Relaxed structures from a DFT study of an adlayer of EtCp on Co(0001)

They can include metastable forms and reference structures, such as a clean host or a free molecule. Learned potentials proposed many of the starting structures, and made any amorphous part.

A slab (C28Co100H36, net moment 159.1 μB), relaxed in rev-vdW-DF2 with the first 50 atoms held:
164
Lattice="12.3913 0 0 -6.1956 10.7311 0 0 0 27.5" pbc="T T F"
Co 0 1.431 6
Co 2.478 1.431 6
Co 4.956 1.431 6
Co 7.435 1.431 6
Co 9.913 1.431 6
Co -1.239 3.577 6
Co 1.239 3.577 6
Co 3.717 3.577 6
Co 6.196 3.577 6
Co 8.674 3.577 6
Co -2.478 5.723 6
Co 0 5.723 6
Co 2.478 5.723 6
Co 4.957 5.723 6
Co 7.435 5.723 6
Co -3.717 7.87 6
Co -1.239 7.87 6
Co 1.239 7.87 6
Co 3.717 7.87 6
Co 6.196 7.87 6
Co -4.957 10.016 6
Co -2.478 10.016 6
Co 0 10.016 6
Co 2.478 10.016 6
Co 4.957 10.016 6
Co 1.239 0.715 8.001
Co 3.717 0.715 8.001
Co 6.196 0.715 8.001
Co 8.674 0.715 8.001
Co 11.152 0.715 8.001
Co 0 2.862 8.001
Co 2.478 2.862 8.001
Co 4.957 2.862 8.001
Co 7.435 2.862 8.001
Co 9.913 2.862 8.001
Co -1.239 5.008 8.001
Co 1.239 5.008 8.001
Co 3.717 5.008 8.001
Co 6.196 5.008 8.001
Co 8.674 5.008 8.001
Co -2.478 7.154 8.001
Co 0 7.154 8.001
Co 2.478 7.154 8.001
Co 4.957 7.154 8.001
Co 7.435 7.154 8.001
Co -3.717 9.3 8.001
Co -1.239 9.3 8.001
Co 1.239 9.3 8.001
Co 3.717 9.3 8.001
Co 6.196 9.3 8.001
Co 2.471 1.438 10.049
Co 4.976 1.425 10.042
Co 9.912 1.425 10.026
Co 1.241 3.566 10.013
Co 3.712 3.575 10.038
Co 6.206 3.583 10.039
Co 8.678 3.571 10.029
Co -2.47 5.732 10.043
Co 2.483 5.725 10.029
Co 7.423 5.704 10.025
Co -3.725 7.856 10.003
Co -1.23 7.859 10.018
Co 3.72 7.861 10.032
Co 6.178 7.853 10.024
Co -4.964 10.033 10.012
Co -2.476 10.015 10.005
Co -0.002 10.027 10.04
Co 2.467 10.026 10.026
Co 4.955 10.016 10.001
Co 0.021 1.444 10.051
Co 7.437 1.424 10.062
Co -1.223 3.586 10.066
Co -0.019 5.732 10.071
Co 4.957 5.726 10.06
Co 1.224 7.861 10.065
Co 3.706 0.697 11.934
Co 11.205 0.696 11.93
Co 4.966 2.849 11.932
Co 9.916 2.82 11.944
Co 1.223 5.004 11.919
Co 8.686 4.998 11.944
Co 7.416 7.15 11.918
Co -3.741 9.289 11.887
Co -1.256 9.291 11.937
Co 3.716 9.323 11.914
Co 6.184 9.287 11.912
Co 8.733 0.69 12.049
Co 0.01 2.843 12.03
Co 2.485 2.843 12.014
Co 7.443 2.866 12.002
Co 3.699 5.009 11.993
Co 6.197 5.027 12.042
Co -2.531 7.207 11.975
Co 2.485 7.168 11.966
Co 1.233 9.313 11.956
Co 1.267 0.611 12.101
Co 6.176 0.694 12.1
Co -1.287 4.978 12.092
Co -0.012 7.148 12.088
Co 4.94 7.229 12.098
C 8.619 1.872 13.879
C 1.266 3.13 13.864
C 5.074 4.687 13.888
C -2.416 5.516 13.939
C -2.779 6.935 13.915
C -1.529 7.692 13.859
C 6.977 0.201 14.015
C 8.436 0.433 14.024
C 0.595 0.884 14.032
C 6.305 1.479 14.025
C 0.091 2.262 13.964
C 2.469 2.305 13.958
C 7.324 2.54 13.972
C 3.78 5.357 13.954
C 6.129 5.691 13.983
C 4.054 6.791 13.987
C 2.04 0.901 14.052
C -0.98 5.424 14.068
C -0.397 6.776 14.073
C 5.481 7.013 14.077
H 9.532 2.358 14.246
H 1.259 4.155 14.232
H -1.48 8.73 14.208
H 5.191 3.678 14.276
H 9.305 4.746 14.336
H -3.696 7.315 14.369
H 3.333 7.499 14.398
H 0.023 0.075 14.484
H 5.328 1.62 14.492
H -0.808 2.563 14.51
H 3.354 2.654 14.496
H 7.221 3.467 14.537
H 2.951 4.925 14.514
H 7.077 5.501 14.495
H 0.348 10.041 14.474
H -2.285 10.671 14.508
H -0.516 4.609 14.619
H 7.053 8.414 14.559
H 3.113 9.303 14.648
H -3.684 9.605 14.591
H 4.191 10.695 14.731
H 1.163 8.076 14.793
H 5.419 9.01 14.8
C -3.341 10.625 14.829
C 6.054 8.123 14.922
C 3.155 10.369 14.917
H 1.471 6.36 15.047
C 0.681 7.127 15.077
C 2.766 0.132 16.343
C 6.125 7.739 16.407
C 2.819 10.538 16.406
C 0.13 7.231 16.508
H 3.148 1.13 16.611
H 6.792 6.879 16.568
H -0.622 8.033 16.585
H 1.799 10.188 16.627
H 1.722 0.07 16.689
H 9.079 0.865 16.705
H -0.353 6.291 16.815
H 5.128 7.466 16.788
H -2.84 10.114 16.894
H 6.506 8.578 17.011
H 3.518 9.962 17.033
H 0.936 7.451 17.224

A slab (C28Co100H36, net moment 159.2 μB), relaxed in rev-vdW-DF2 with the first 50 atoms held:
164
Lattice="12.3913 0 0 -6.1956 10.7311 0 0 0 27.5" pbc="T T F"
Co 0 1.431 6
Co 2.478 1.431 6
Co 4.956 1.431 6
Co 7.435 1.431 6
Co 9.913 1.431 6
Co -1.239 3.577 6
Co 1.239 3.577 6
Co 3.717 3.577 6
Co 6.196 3.577 6
Co 8.674 3.577 6
Co -2.478 5.723 6
Co 0 5.723 6
Co 2.478 5.723 6
Co 4.957 5.723 6
Co 7.435 5.723 6
Co -3.717 7.87 6
Co -1.239 7.87 6
Co 1.239 7.87 6
Co 3.717 7.87 6
Co 6.196 7.87 6
Co -4.957 10.016 6
Co -2.478 10.016 6
Co 0 10.016 6
Co 2.478 10.016 6
Co 4.957 10.016 6
Co 1.239 0.715 8.001
Co 3.717 0.715 8.001
Co 6.196 0.715 8.001
Co 8.674 0.715 8.001
Co 11.152 0.715 8.001
Co 0 2.862 8.001
Co 2.478 2.862 8.001
Co 4.957 2.862 8.001
Co 7.435 2.862 8.001
Co 9.913 2.862 8.001
Co -1.239 5.008 8.001
Co 1.239 5.008 8.001
Co 3.717 5.008 8.001
Co 6.196 5.008 8.001
Co 8.674 5.008 8.001
Co -2.478 7.154 8.001
Co 0 7.154 8.001
Co 2.478 7.154 8.001
Co 4.957 7.154 8.001
Co 7.435 7.154 8.001
Co -3.717 9.3 8.001
Co -1.239 9.3 8.001
Co 1.239 9.3 8.001
Co 3.717 9.3 8.001
Co 6.196 9.3 8.001
Co 4.949 1.429 10.014
Co 7.432 1.419 9.999
Co -1.244 3.584 10.026
Co 1.236 3.589 10.026
Co 6.187 3.576 9.996
Co 8.687 3.58 10.007
Co -0.006 5.714 10.033
Co 4.938 5.72 10.039
Co 7.445 5.719 10.014
Co -3.707 7.863 10.024
Co 1.234 7.867 10.026
Co 3.717 7.867 10.029
Co 6.195 7.865 10.036
Co -4.96 10.023 10.008
Co -2.462 10.026 10.047
Co -0.015 10.029 10.049
Co 2.485 10.009 10.019
Co -0.008 1.408 10.075
Co 2.471 1.423 10.05
Co 9.942 1.423 10.053
Co 3.716 3.6 10.06
Co -2.479 5.729 10.055
Co 2.486 5.72 10.062
Co -1.259 7.879 10.067
Co 4.973 10.02 10.06
Co 8.667 0.734 11.916
Co -0.003 2.848 11.934
Co 2.467 2.875 11.94
Co 7.431 2.858 11.878
Co 6.193 4.986 11.911
Co -0.003 7.146 11.938
Co 7.456 7.12 11.938
Co -3.697 9.308 11.91
Co 1.217 9.327 11.936
Co 1.23 0.71 12.032
Co 3.729 0.745 12.005
Co 6.251 0.766 12.008
Co 4.975 2.865 11.96
Co 9.89 2.871 11.965
Co -1.239 4.993 12
Co 1.249 4.99 12.027
Co 8.613 4.95 12.015
Co 4.959 7.124 11.961
Co 2.465 7.215 11.979
Co 6.226 9.244 11.985
Co 3.719 9.332 11.963
Co -2.492 7.144 12.083
Co -1.22 9.294 12.091
Co 11.088 0.734 12.172
Co 3.76 4.992 12.164
C 5.256 1.277 13.844
C 1.402 6.419 13.833
C -5.172 10.058 13.842
C 9.562 4.428 13.857
C 2.622 7.21 13.944
C 5.991 9.276 13.943
C 6.416 0.4 13.969
C 4.034 0.491 13.975
C 0.688 0.745 13.985
C 1.744 5.004 13.985
C -1.607 5.22 13.969
C 8.402 5.298 13.98
C 3.735 6.26 13.983
C -2.026 6.622 14.026
C -3.472 6.678 13.977
C -1.752 9.819 14.027
C -0.307 9.753 13.98
C 4.884 10.236 13.988
C 3.206 4.911 14.142
C 11.62 0.846 14.151
H 5.31 2.315 14.182
H 9.512 3.391 14.196
H 0.44 6.816 14.167
H -4.217 9.654 14.182
H 4.7 6.543 14.413
H -4.047 7.492 14.43
H 2.657 8.186 14.436
H 5.95 8.306 14.444
H 0.263 8.942 14.445
H 3.92 9.96 14.424
H 3.18 0.857 14.547
H 1.334 1.452 14.515
H 1.104 4.301 14.528
H -0.753 4.863 14.547
H -1.425 7.377 14.53
H -2.363 9.064 14.517
H 8.45 0.151 14.61
H 7.895 1.823 14.561
H 6.933 3.864 14.563
H 6.348 5.527 14.566
C 7.586 0.799 14.832
C 7.218 4.899 14.821
H -0.914 2.8 15.036
H 3.339 2.958 15.022
H 9.991 1.84 15.141
H 4.838 3.897 15.112
C 11.086 1.784 15.204
C 3.745 3.969 15.189
C 7.255 0.734 16.331
C 7.515 4.997 16.324
C 11.473 1.319 16.618
H 6.418 1.407 16.575
H 8.361 4.347 16.598
C 3.38 4.435 16.608
H 7.778 6.027 16.611
H 0.769 10.447 16.63
H 0.174 1.267 16.737
H 2.289 4.504 16.738
H 11.065 0.318 16.827
H 3.805 5.429 16.816
H 8.122 1.033 16.939
H 6.641 4.691 16.92
H 11.082 2.014 17.377
H 3.768 3.733 17.362

A slab (C28Co100H36, net moment 159.2 μB), relaxed in rev-vdW-DF2 with the first 50 atoms held:
164
Lattice="12.3913 0 0 -6.1956 10.7311 0 0 0 27.5" pbc="T T F"
Co 0 1.431 6
Co 2.478 1.431 6
Co 4.956 1.431 6
Co 7.435 1.431 6
Co 9.913 1.431 6
Co -1.239 3.577 6
Co 1.239 3.577 6
Co 3.717 3.577 6
Co 6.196 3.577 6
Co 8.674 3.577 6
Co -2.478 5.723 6
Co 0 5.723 6
Co 2.478 5.723 6
Co 4.957 5.723 6
Co 7.435 5.723 6
Co -3.717 7.87 6
Co -1.239 7.87 6
Co 1.239 7.87 6
Co 3.717 7.87 6
Co 6.196 7.87 6
Co -4.957 10.016 6
Co -2.478 10.016 6
Co 0 10.016 6
Co 2.478 10.016 6
Co 4.957 10.016 6
Co 1.239 0.715 8.001
Co 3.717 0.715 8.001
Co 6.196 0.715 8.001
Co 8.674 0.715 8.001
Co 11.152 0.715 8.001
Co 0 2.862 8.001
Co 2.478 2.862 8.001
Co 4.957 2.862 8.001
Co 7.435 2.862 8.001
Co 9.913 2.862 8.001
Co -1.239 5.008 8.001
Co 1.239 5.008 8.001
Co 3.717 5.008 8.001
Co 6.196 5.008 8.001
Co 8.674 5.008 8.001
Co -2.478 7.154 8.001
Co 0 7.154 8.001
Co 2.478 7.154 8.001
Co 4.957 7.154 8.001
Co 7.435 7.154 8.001
Co -3.717 9.3 8.001
Co -1.239 9.3 8.001
Co 1.239 9.3 8.001
Co 3.717 9.3 8.001
Co 6.196 9.3 8.001
Co 0.01 1.433 10.027
Co 4.942 1.423 10.02
Co 9.894 1.424 10.018
Co -1.235 3.579 10.037
Co 1.241 3.573 10.016
Co 3.707 3.586 10.039
Co 8.655 3.571 10.048
Co -2.474 5.727 10.019
Co -0.013 5.732 10.046
Co 2.494 5.732 10.041
Co 4.955 5.73 10.047
Co 7.434 5.716 10.026
Co 3.721 7.848 10.034
Co -3.696 7.867 10.034
Co 6.199 7.867 10.007
Co -4.941 10.036 10.02
Co -2.472 10.028 10.024
Co 0.008 10.018 10.029
Co 2.473 10.017 10.02
Co 4.964 10.019 9.988
Co 2.469 1.433 10.067
Co 7.436 1.435 10.067
Co 6.208 3.574 10.053
Co -1.236 7.85 10.068
Co 1.246 7.856 10.074
Co 11.147 0.707 11.91
Co 4.954 2.849 11.921
Co 9.912 2.833 11.928
Co 1.247 5.036 11.912
Co 7.442 7.171 11.92
Co -3.725 9.302 11.932
Co -1.234 9.287 11.933
Co 3.751 9.297 11.897
Co 6.212 9.326 11.899
Co 3.672 0.7 12.021
Co 6.144 0.714 11.99
Co 0.021 2.845 11.953
Co 2.479 2.887 12.026
Co -1.255 4.969 11.993
Co 3.753 5.005 12.031
Co 6.186 5.014 11.982
Co 8.667 5.008 11.957
Co 5.047 7.253 12.048
Co 1.263 9.325 11.963
Co 1.17 0.676 12.098
Co 8.726 0.672 12.056
Co 7.462 2.845 12.11
Co -2.505 7.166 12.053
Co 0.049 7.166 12.098
Co 2.551 7.157 12.057
C -2.35 5.892 13.839
C 6.464 0.238 13.901
C 6.385 1.698 13.897
C 3.033 2.386 13.946
C 1.628 2.739 13.932
C 4.845 5.212 13.871
C 5.59 6.486 13.901
C 1.695 10.617 13.911
C 1.791 0.402 14.043
C 3.159 0.926 13.992
C 8.649 1.113 14.032
C 0.848 1.497 14.04
C -1.087 5.157 13.956
C 3.426 5.549 13.966
C -0.022 6.16 13.995
C 3.286 7.005 14.015
C -2.093 7.324 14.023
C -0.621 7.473 14.037
C 4.638 7.572 14.036
C 7.729 2.262 14.079
H 9.099 5.457 14.192
H 5.516 2.206 14.316
H 6.604 6.562 14.309
H 2.056 9.666 14.316
H 3.782 3.038 14.389
H 1.245 3.66 14.376
H 5.251 4.319 14.352
H 0.956 5.949 14.423
H -0.485 10.338 14.376
H 9.614 1.154 14.529
H -1.093 2.27 14.547
H -1.015 4.213 14.5
H 2.717 4.897 14.471
H -0.137 8.315 14.538
H 5.945 9.197 14.511
H -4.64 10.166 14.486
H 3.953 0.46 14.582
H 2.486 7.477 14.601
H 4.23 9.603 14.58
H 11.47 0.53 14.747
H -4.013 8.033 14.672
C 4.959 8.812 14.823
C -0.4 1.483 14.886
H 7.403 4.241 14.904
H -2.699 9.194 14.88
C -2.954 8.128 14.969
C 7.983 3.329 15.125
H 9.047 3.614 15.085
C 4.955 8.549 16.336
C -0.078 1.684 16.375
C -2.781 7.683 16.43
H 0.415 2.653 16.549
C 7.65 2.836 16.542
H 6.581 2.591 16.638
H -3.077 6.63 16.56
H 5.714 7.796 16.603
H 0.598 0.895 16.74
H 3.976 8.172 16.669
H 8.224 1.928 16.785
H -1.732 7.778 16.751
H 5.175 9.47 16.896
H 11.393 1.658 16.98
H -3.399 8.297 17.102
H 7.891 3.604 17.292

A slab (C35Co100H45, net moment 161 μB), relaxed in rev-vdW-DF2 with the first 50 atoms held:
180
Lattice="12.3913 0 0 -6.1956 10.7311 0 0 0 27.5" pbc="T T F"
Co 0 1.431 6
Co 2.478 1.431 6
Co 4.956 1.431 6
Co 7.435 1.431 6
Co 9.913 1.431 6
Co -1.239 3.577 6
Co 1.239 3.577 6
Co 3.717 3.577 6
Co 6.196 3.577 6
Co 8.674 3.577 6
Co -2.478 5.723 6
Co 0 5.723 6
Co 2.478 5.723 6
Co 4.957 5.723 6
Co 7.435 5.723 6
Co -3.717 7.87 6
Co -1.239 7.87 6
Co 1.239 7.87 6
Co 3.717 7.87 6
Co 6.196 7.87 6
Co -4.957 10.016 6
Co -2.478 10.016 6
Co 0 10.016 6
Co 2.478 10.016 6
Co 4.957 10.016 6
Co 1.239 0.715 8.001
Co 3.717 0.715 8.001
Co 6.196 0.715 8.001
Co 8.674 0.715 8.001
Co 11.152 0.715 8.001
Co 0 2.862 8.001
Co 2.478 2.862 8.001
Co 4.957 2.862 8.001
Co 7.435 2.862 8.001
Co 9.913 2.862 8.001
Co -1.239 5.008 8.001
Co 1.239 5.008 8.001
Co 3.717 5.008 8.001
Co 6.196 5.008 8.001
Co 8.674 5.008 8.001
Co -2.478 7.154 8.001
Co 0 7.154 8.001
Co 2.478 7.154 8.001
Co 4.957 7.154 8.001
Co 7.435 7.154 8.001
Co -3.717 9.3 8.001
Co -1.239 9.3 8.001
Co 1.239 9.3 8.001
Co 3.717 9.3 8.001
Co 6.196 9.3 8.001
Co 2.473 1.411 10.036
Co 7.422 1.414 10.031
Co 9.924 1.442 10.028
Co 1.225 3.584 10.023
Co 3.726 3.576 10.018
Co 6.188 3.558 10.005
Co 8.681 3.575 10.031
Co -2.492 5.713 10.038
Co -0.011 5.74 10.025
Co 2.484 5.742 10.022
Co 4.949 5.733 9.993
Co 7.451 5.717 10.005
Co -3.712 7.87 10.021
Co 1.248 7.865 10.026
Co 6.189 7.88 10.014
Co 2.491 10.001 10.045
Co 4.949 10.03 10.045
Co 0.026 1.447 10.065
Co 4.969 1.435 10.05
Co -1.23 3.571 10.064
Co -1.247 7.879 10.06
Co 3.722 7.889 10.06
Co -4.962 10.03 10.061
Co -2.462 10.005 10.053
Co -0.023 10.019 10.08
Co 8.678 0.699 11.921
Co 2.467 2.893 11.899
Co 7.434 2.864 11.929
Co 1.245 5.035 11.924
Co 3.715 5.013 11.934
Co 6.182 4.989 11.868
Co 7.421 7.148 11.914
Co -3.724 9.292 11.95
Co 1.235 9.321 11.946
Co 3.737 0.709 11.951
Co 11.171 0.762 11.964
Co 4.955 2.893 12.013
Co 9.893 2.884 12.001
Co -1.24 5.031 11.966
Co 8.61 4.961 12.033
Co -2.556 7.093 11.994
Co 4.99 7.084 11.973
Co 0.037 7.178 11.985
Co 2.502 7.178 12.035
Co 6.162 9.27 11.967
Co 1.26 0.7 12.086
Co 6.207 0.74 12.078
Co 0.043 2.9 12.061
Co 3.723 9.345 12.123
Co -1.28 9.231 12.167
H 3.764 0.885 13.691
C 4.732 1.498 13.668
H 7.258 2.826 13.66
C -0.058 1.391 13.778
C 8.161 3.53 13.769
C -1.649 6.157 13.812
H 11.323 0.916 13.87
C 4.211 6.628 13.886
C -0.288 6.683 13.881
C 5.397 7.467 13.897
C 4.946 8.861 13.923
C -2.564 7.264 13.989
C 3.026 7.489 13.997
C -0.392 8.146 13.952
H 3.599 3.404 14.099
C -1.81 8.507 14.15
C 3.499 8.883 14.104
H 9.594 1.846 14.188
C 0.106 2.789 14.196
C 4.537 2.86 14.201
H -1.911 5.155 14.173
H 4.216 5.59 14.236
C 1.102 0.675 14.305
H -0.742 3.452 14.341
H 6.367 7.167 14.297
C 9.281 2.861 14.426
H 0.518 6.12 14.352
H 0.418 8.722 14.403
H 5.552 9.638 14.396
H -5.036 10.328 14.44
C 5.813 0.94 14.484
H 6.981 5.306 14.497
H -3.542 7.138 14.451
H -0.103 10.624 14.495
C 7.858 4.676 14.623
H 2.168 7.164 14.592
H 1.848 10.053 14.896
C 1.279 2.865 15.02
H 2.038 4.865 15.019
H 9.619 0.07 15.054
C 1.851 1.6 15.088
C 2.903 9.833 15.117
H -2.19 10.454 15.108
C 5.381 3.02 15.315
C -2.313 9.386 15.286
H -3.398 9.206 15.383
C 6.146 1.849 15.507
C 9.609 3.568 15.576
H 2.741 1.359 15.67
C 8.725 4.682 15.713
C 1.757 4.083 15.752
H 5.388 3.891 15.97
H -0.203 4.947 16.23
H 7.475 7.252 16.166
H 10.373 3.287 16.303
H 2.683 3.831 16.295
H 8.096 1.693 16.388
C 3.048 9.278 16.543
C -1.62 9.047 16.614
H -0.557 9.329 16.587
C 7.041 1.551 16.674
C 0.731 4.66 16.737
H 2.459 8.357 16.676
H -2.711 6.238 16.819
H -1.672 7.972 16.84
H 4.101 9.037 16.76
H 6.934 0.481 16.925
C 8.759 5.628 16.878
C 7.551 6.553 17.013
H 6.61 5.982 17.055
H 1.129 5.556 17.238
H 2.707 10.011 17.288
H -2.091 9.597 17.445
H 0.478 3.919 17.51
H 6.914 3.462 17.718
H 8.871 5.034 17.803
C 6.747 2.393 17.916
H 7.622 7.158 17.928
H 5.704 2.269 18.246
H 7.405 2.103 18.748

A slab (C35Co100H45, net moment 160.3 μB), relaxed in rev-vdW-DF2 with the first 50 atoms held:
180
Lattice="12.3913 0 0 -6.1956 10.7311 0 0 0 27.5" pbc="T T F"
Co 0 1.431 6
Co 2.478 1.431 6
Co 4.956 1.431 6
Co 7.435 1.431 6
Co 9.913 1.431 6
Co -1.239 3.577 6
Co 1.239 3.577 6
Co 3.717 3.577 6
Co 6.196 3.577 6
Co 8.674 3.577 6
Co -2.478 5.723 6
Co 0 5.723 6
Co 2.478 5.723 6
Co 4.957 5.723 6
Co 7.435 5.723 6
Co -3.717 7.87 6
Co -1.239 7.87 6
Co 1.239 7.87 6
Co 3.717 7.87 6
Co 6.196 7.87 6
Co -4.957 10.016 6
Co -2.478 10.016 6
Co 0 10.016 6
Co 2.478 10.016 6
Co 4.957 10.016 6
Co 1.239 0.715 8.001
Co 3.717 0.715 8.001
Co 6.196 0.715 8.001
Co 8.674 0.715 8.001
Co 11.152 0.715 8.001
Co 0 2.862 8.001
Co 2.478 2.862 8.001
Co 4.957 2.862 8.001
Co 7.435 2.862 8.001
Co 9.913 2.862 8.001
Co -1.239 5.008 8.001
Co 1.239 5.008 8.001
Co 3.717 5.008 8.001
Co 6.196 5.008 8.001
Co 8.674 5.008 8.001
Co -2.478 7.154 8.001
Co 0 7.154 8.001
Co 2.478 7.154 8.001
Co 4.957 7.154 8.001
Co 7.435 7.154 8.001
Co -3.717 9.3 8.001
Co -1.239 9.3 8.001
Co 1.239 9.3 8.001
Co 3.717 9.3 8.001
Co 6.196 9.3 8.001
Co 0.008 1.435 10.003
Co 2.468 1.429 10.031
Co 7.423 1.428 10.04
Co 9.913 1.446 10.032
Co 1.241 3.554 10.046
Co 3.71 3.55 10.027
Co 6.205 3.578 10.011
Co -2.482 5.726 10.044
Co -0.007 5.725 10.008
Co 2.472 5.726 9.996
Co 4.957 5.725 9.992
Co 7.461 5.722 10.033
Co -3.713 7.865 10.035
Co 1.228 7.88 10.023
Co 3.719 7.893 10.034
Co 6.182 7.87 10.044
Co -4.971 10.014 10.046
Co -2.458 10.009 10.04
Co 4.976 1.431 10.054
Co -1.241 3.57 10.051
Co 8.693 3.585 10.057
Co -1.236 7.886 10.051
Co -0.012 10.037 10.082
Co 2.484 10.004 10.054
Co 4.954 10.001 10.055
Co 3.703 0.743 11.926
Co 8.681 0.688 11.931
Co 11.153 0.717 11.926
Co -1.219 5.02 11.945
Co 1.265 4.973 11.915
Co 3.702 4.988 11.883
Co 6.186 5.031 11.902
Co 2.482 7.15 11.932
Co -3.697 9.312 11.931
Co 1.234 0.707 11.976
Co -0.022 2.865 12.001
Co 4.996 2.907 11.956
Co 7.454 2.895 11.954
Co 0.048 7.119 11.963
Co 4.911 7.06 11.978
Co -2.49 7.167 11.995
Co 7.433 7.179 11.96
Co 1.218 9.308 11.979
Co 6.227 0.788 12.092
Co 2.521 2.885 12.086
Co 9.907 2.87 12.057
Co 8.686 5.014 12.061
Co -1.246 9.329 12.138
Co 3.724 9.301 12.102
Co 6.215 9.264 12.059
C 8.456 3.522 13.747
H 5.309 0.56 13.831
C 0.142 1.737 13.844
H 7.424 3.061 13.751
C -1.053 6.56 13.778
C 1.388 0.984 13.939
C 0.455 3.153 13.94
H 4.595 3.186 13.928
C 5.528 6.905 13.882
C 0.154 7.371 13.919
C 4.152 7.37 13.898
C 6.396 8.101 13.888
C 2.468 1.959 13.982
C -2.209 7.442 13.958
C -0.279 8.768 14.006
C 5.52 9.263 13.994
C 1.915 3.297 14.052
H -1.113 5.515 14.112
C 4.122 8.827 14.07
H 11.58 1.337 14.195
H 9.468 1.573 14.215
C -1.721 8.809 14.154
C 5.936 1.37 14.259
C 9.497 2.659 14.309
H 5.831 5.934 14.287
H 3.335 6.746 14.268
H 7.388 8.096 14.35
H 3.429 1.721 14.432
H -0.217 3.85 14.44
H 1.066 7.022 14.408
H 0.358 9.537 14.437
H 1.468 0.034 14.464
C 5.392 2.694 14.499
C 8.514 4.749 14.532
H 7.746 5.518 14.515
H -3.097 7.096 14.486
H 5.822 10.159 14.531
H 3.513 4.626 14.703
H 1.883 5.304 14.772
C 2.467 4.385 14.946
H 3.822 -0.001 14.961
H 2.2 9.068 14.986
C 3.232 9.414 15.142
H 3.214 10.51 15.053
H -3.497 9.387 15.18
C -2.428 9.661 15.185
C 6.825 1.119 15.356
C 10.09 3.337 15.383
H 7.383 0.206 15.539
C 9.489 4.608 15.533
C 5.961 3.212 15.656
H -1.569 2.915 16.074
H 5.759 4.193 16.09
C 6.84 2.223 16.205
C 2.365 3.996 16.429
H -1.839 6.269 16.404
H 8.114 6.962 16.4
H 2.992 3.118 16.643
C 3.69 9.02 16.555
C -1.86 9.444 16.596
H 1.325 3.756 16.7
C -2.626 5.543 16.678
H 3.684 7.926 16.683
H -0.837 9.842 16.663
H 4.712 9.375 16.757
H -1.838 8.379 16.864
H 2.703 4.823 17.073
C 8.529 6.299 17.176
H 3.023 9.454 17.316
H -2.475 9.973 17.341
C 7.562 2.32 17.513
H 8.197 3.222 17.526
H -2.202 4.952 17.509
H 7.732 5.599 17.469
H 8.248 1.461 17.612
H -3.619 6.926 18.045
H 5.926 3.221 18.646
H 5.986 1.451 18.75
C 6.606 2.359 18.715
H 7.159 2.437 19.663
